Relaxed structures: Fm-3m KI(100) on P2/c ZnWO4(110)

3 cells of KI(100) on 2 of ZnWO4(110), with [011] along [001]; the film is strained by −0.8% and −1.3% in the plane and +0.4% along its normal. The learned potential PET-MAD placed the film on the substrate, for up to three pairs of terminations. DFT then relaxed up to 6 Å on each side of the interface, with the rest of the substrate held and the rest of the film rigid, and the same atoms of each slab alone.

The interface (18 I, 18 K, 80 O, 20 W and 20 Zn atoms), relaxed in r2SCAN+rVV10:
156
Lattice="4.9083 0 0 -0.0782 14.7087 0 0 0 53.76" pbc="T T F"
O 0.732 0.321 7.295
O 0.693 7.675 7.295
O 2.896 6.488 8.525
O 2.857 13.842 8.525
W 1.414 0.09 8.825
W 1.375 7.445 8.825
O 2.092 1.824 9.177
O 0.524 5.501 9.212
O 2.053 9.178 9.177
O 0.485 12.855 9.212
Zn 1.428 3.778 9.405
Zn 1.389 11.132 9.405
O 4.75 0.366 10.009
O 3.229 4.178 10.014
O 4.711 7.72 10.009
O 3.19 11.533 10.014
W 3.821 5.893 10.297
W 3.782 13.248 10.297
Zn 3.701 2.008 10.383
Zn 3.662 9.362 10.383
O 2.308 6.775 10.915
O 2.269 14.13 10.915
O 0.533 3.026 11.032
O 0.494 10.38 11.032
O 4.551 5.697 11.941
O 4.512 13.051 11.941
O 2.831 1.99 12.158
O 2.792 9.345 12.158
Zn 1.294 6.643 12.616
Zn 1.255 13.997 12.616
W 1.282 2.971 12.675
W 1.243 10.326 12.675
O 0.377 1.061 12.917
O 2.044 4.571 12.864
O 0.338 8.416 12.917
O 2.005 11.925 12.864
O 4.642 3.277 13.715
O 2.96 7.103 13.748
O 4.603 10.631 13.715
O 2.921 14.457 13.748
W 3.74 1.366 13.969
Zn 3.72 5.064 13.952
W 3.701 8.72 13.969
Zn 3.681 12.418 13.952
O 2.188 2.349 14.475
O 2.149 9.703 14.475
O 0.505 6.029 14.627
O 0.466 13.383 14.627
O 4.481 1.265 15.599
O 4.442 8.619 15.599
O 2.799 4.945 15.751
O 2.759 12.299 15.751
Zn 1.266 2.23 16.274
W 1.247 5.928 16.257
Zn 1.227 9.585 16.274
W 1.208 13.282 16.257
O 2.027 0.191 16.478
O 0.344 4.017 16.511
O 1.988 7.546 16.478
O 0.305 11.372 16.511
O 4.603 6.23 17.32
O 4.564 13.585 17.32
O 2.96 2.702 17.353
O 2.921 10.056 17.353
Zn 3.72 0.663 17.558
W 3.701 4.32 17.575
Zn 3.681 8.018 17.558
W 3.662 11.674 17.575
O 2.149 5.303 18.08
O 2.11 12.657 18.08
O 0.505 1.629 18.233
O 0.466 8.983 18.233
O 4.442 4.219 19.204
O 4.403 11.573 19.204
O 2.798 0.544 19.357
O 2.759 7.899 19.357
W 1.247 1.528 19.862
Zn 1.227 5.184 19.879
W 1.208 8.882 19.862
Zn 1.188 12.538 19.879
O 1.988 3.145 20.084
O 0.305 6.971 20.116
O 1.949 10.499 20.084
O 0.266 14.325 20.116
O 4.613 1.829 20.933
O 4.574 9.175 20.94
O 2.911 5.672 20.974
O 2.86 13.033 20.964
Zn 3.677 3.602 21.188
W 3.675 7.268 21.194
Zn 3.627 10.964 21.176
W 3.633 14.623 21.185
O 2.159 0.913 21.661
O 2.119 8.253 21.664
O 0.369 11.95 21.825
O 0.433 4.589 21.882
O 4.323 14.548 22.844
O 2.716 3.494 22.934
O 4.375 7.184 22.862
O 2.619 10.884 22.889
Zn 1.248 0.839 23.394
Zn 1.182 8.229 23.391
W 1.187 4.399 23.502
W 1.091 11.804 23.469
O 0.298 2.537 23.742
O 0.198 9.921 23.74
O 1.811 6.087 23.802
O 1.722 13.489 23.755
O 2.767 8.617 24.532
O 4.407 12.132 24.503
O 2.86 1.171 24.588
O 4.546 4.717 24.633
Zn 3.517 6.502 24.707
Zn 3.415 13.874 24.727
W 3.524 10.252 24.844
W 3.643 2.805 24.911
O 1.994 11.213 25.246
O 2.158 3.804 25.325
O 4.437 2.482 26.407
O 4.148 10.058 26.452
I 3.378 6.965 27.269
I 3.232 13.663 27.355
K 0.819 4.626 27.466
K 1.52 10.365 27.749
K 0.743 1.085 28.565
I 3.177 3.254 29.394
I 0.898 10.082 31.727
I 0.927 0.202 32.27
K 3.348 7.55 32.259
K 3.325 12.508 32.348
I 0.889 5.237 32.53
K 3.371 2.753 32.564
K 0.927 0.261 35.896
I 3.368 2.713 35.896
K 0.901 5.164 35.896
I 3.342 7.616 35.896
K 0.875 10.067 35.896
I 3.316 12.518 35.896
I 0.927 0.261 39.417
K 3.368 2.713 39.417
I 0.901 5.164 39.417
K 3.342 7.616 39.417
I 0.875 10.067 39.417
K 3.316 12.518 39.417
K 0.936 0.27 42.936
I 3.376 2.722 42.909
K 0.91 5.173 42.936
I 3.349 7.625 42.909
K 0.884 10.076 42.936
I 3.324 12.528 42.909
K 3.373 2.721 46.391
K 3.347 7.624 46.391
K 3.321 12.527 46.391
I 0.93 0.271 46.451
I 0.904 5.174 46.451
I 0.878 10.077 46.451

The strained slab of Fm-3m KI(100) alone (18 I and 18 K atoms), relaxed in r2SCAN+rVV10:
36
Lattice="4.9083 0 0 -0.0782 14.7087 0 0 0 30.72" pbc="T T F"
K 0.926 0.233 6.628
I 3.365 2.687 6.566
K 0.9 5.136 6.628
I 3.339 7.59 6.566
K 0.874 10.039 6.628
I 3.313 12.493 6.566
I 0.923 0.231 10.108
K 3.365 2.681 10.08
I 0.897 5.134 10.108
K 3.339 7.584 10.08
I 0.871 10.037 10.108
K 3.313 12.487 10.08
K 0.921 0.224 13.598
I 3.362 2.676 13.598
K 0.895 5.127 13.598
I 3.336 7.579 13.598
K 0.869 10.03 13.598
I 3.31 12.482 13.598
I 0.921 0.224 17.12
K 3.362 2.676 17.12
I 0.895 5.127 17.12
K 3.336 7.579 17.12
I 0.869 10.03 17.12
K 3.31 12.482 17.12
K 0.929 0.233 20.639
I 3.369 2.685 20.612
K 0.903 5.136 20.639
I 3.343 7.588 20.612
K 0.877 10.039 20.639
I 3.317 12.491 20.612
K 3.367 2.684 24.094
K 3.341 7.587 24.094
K 3.315 12.49 24.094
I 0.924 0.234 24.154
I 0.898 5.137 24.154
I 0.872 10.04 24.154

The interface (18 I, 18 K, 80 O, 20 W and 20 Zn atoms), relaxed in r2SCAN+rVV10:
156
Lattice="4.9083 0 0 -0.0782 14.7087 0 0 0 51.84" pbc="T T F"
O 3.623 1.726 6.689
O 3.584 9.08 6.689
O 4.231 4.654 6.922
O 4.191 12.009 6.922
W 3.602 3.131 7.693
W 3.563 10.486 7.693
Zn 4.062 6.286 7.789
Zn 4.023 13.64 7.789
O 1.924 3.531 8.089
O 1.885 10.886 8.089
O 0.621 0.104 8.201
O 0.582 7.458 8.201
O 4.44 2.743 9.262
O 2.832 6.388 9.303
O 4.401 10.097 9.262
O 2.793 13.742 9.303
W 1.319 0.027 9.829
W 1.28 7.381 9.829
Zn 1.225 3.642 9.907
Zn 1.186 10.996 9.907
O 2.056 1.621 10.09
O 0.33 5.458 10.058
O 2.017 8.975 10.09
O 0.291 12.812 10.058
O 4.673 0.314 10.899
O 4.634 7.668 10.899
O 2.959 4.178 10.957
O 2.92 11.532 10.957
Zn 3.753 2.11 11.129
Zn 3.714 9.464 11.129
W 3.726 5.77 11.186
W 3.686 13.124 11.186
O 2.172 6.737 11.659
O 2.133 14.091 11.659
O 0.536 3.071 11.837
O 0.497 10.425 11.837
O 4.481 5.665 12.8
O 4.442 13.02 12.8
O 2.838 1.991 12.952
O 2.799 9.345 12.952
W 1.286 2.974 13.457
Zn 1.266 6.631 13.474
W 1.247 10.329 13.457
Zn 1.227 13.985 13.474
O 0.383 1.063 13.712
O 2.027 4.592 13.679
O 0.344 8.418 13.712
O 1.988 11.946 13.679
O 4.642 3.277 14.521
O 4.603 10.631 14.521
O 2.96 7.103 14.554
O 2.921 14.457 14.554
W 3.74 1.366 14.775
Zn 3.72 5.064 14.758
W 3.701 8.72 14.775
Zn 3.681 12.418 14.758
O 2.188 2.349 15.281
O 2.149 9.703 15.281
O 0.505 6.029 15.433
O 0.466 13.383 15.433
O 4.481 1.265 16.405
O 4.442 8.619 16.405
O 2.799 4.945 16.557
O 2.759 12.299 16.557
Zn 1.266 2.23 17.08
W 1.247 5.928 17.063
Zn 1.227 9.585 17.08
W 1.208 13.282 17.063
O 2.027 0.191 17.284
O 0.344 4.017 17.317
O 1.988 7.546 17.284
O 0.305 11.372 17.317
O 4.603 6.23 18.126
O 4.564 13.585 18.126
O 2.96 2.702 18.159
O 2.921 10.056 18.159
Zn 3.72 0.663 18.364
W 3.701 4.32 18.381
Zn 3.681 8.018 18.364
W 3.662 11.674 18.381
O 2.149 5.303 18.886
O 2.11 12.657 18.886
O 0.505 1.629 19.038
O 0.466 8.983 19.038
O 4.457 4.211 19.997
O 4.41 11.598 20.006
O 2.74 7.901 20.134
O 2.818 0.542 20.209
W 1.262 1.495 20.654
Zn 1.227 5.189 20.654
W 1.203 8.886 20.664
Zn 1.216 12.547 20.764
O 2.007 3.108 20.882
O 0.299 6.955 20.909
O 1.974 10.486 20.904
O 0.298 14.34 20.994
O 2.897 5.639 21.698
O 4.558 9.166 21.718
O 4.647 1.852 21.773
Zn 3.715 3.623 21.888
W 3.644 7.248 21.948
O 2.908 13.064 21.869
Zn 3.693 11.006 21.955
W 3.662 14.671 22.109
O 2.071 8.215 22.474
O 2.195 0.965 22.596
O 0.513 4.557 22.585
O 0.478 11.835 22.669
O 4.215 7.113 23.606
O 2.985 3.808 23.74
O 4.454 14.628 23.688
O 2.994 10.962 23.835
W 1.357 4.337 24.137
W 1.25 11.101 24.149
Zn 1.117 7.726 24.154
Zn 1.131 1.048 24.282
O 0.597 9.496 24.587
O 0.597 2.9 24.903
O 1.371 5.965 24.924
O 1.038 12.146 25.523
I 2.307 0.298 26.458
K 3.851 11.937 26.997
K 4.65 6.916 27.364
K 4.74 2.398 27.513
I 2.143 9.187 27.61
I 2.289 4.577 27.799
I 4.464 12.045 30.767
I 4.545 2.12 31.012
K 2.042 9.51 30.989
K 2.078 4.651 31.137
I 4.525 7.064 31.068
K 2.008 14.425 31.063
K 4.534 2.171 34.536
I 2.067 4.623 34.536
K 4.508 7.074 34.536
I 2.041 9.526 34.536
K 4.482 11.977 34.536
I 2.014 14.429 34.536
I 4.534 2.171 38.058
K 2.067 4.623 38.058
I 4.508 7.074 38.058
K 2.041 9.526 38.058
I 4.482 11.977 38.058
K 2.014 14.429 38.058
K 4.542 2.18 41.577
I 2.074 4.633 41.55
K 4.516 7.083 41.577
I 2.048 9.536 41.55
K 4.49 11.986 41.577
I 2.022 14.438 41.55
K 2.072 4.631 45.032
K 2.046 9.534 45.032
K 2.019 14.437 45.032
I 4.537 2.182 45.092
I 4.511 7.084 45.092
I 4.485 11.987 45.092
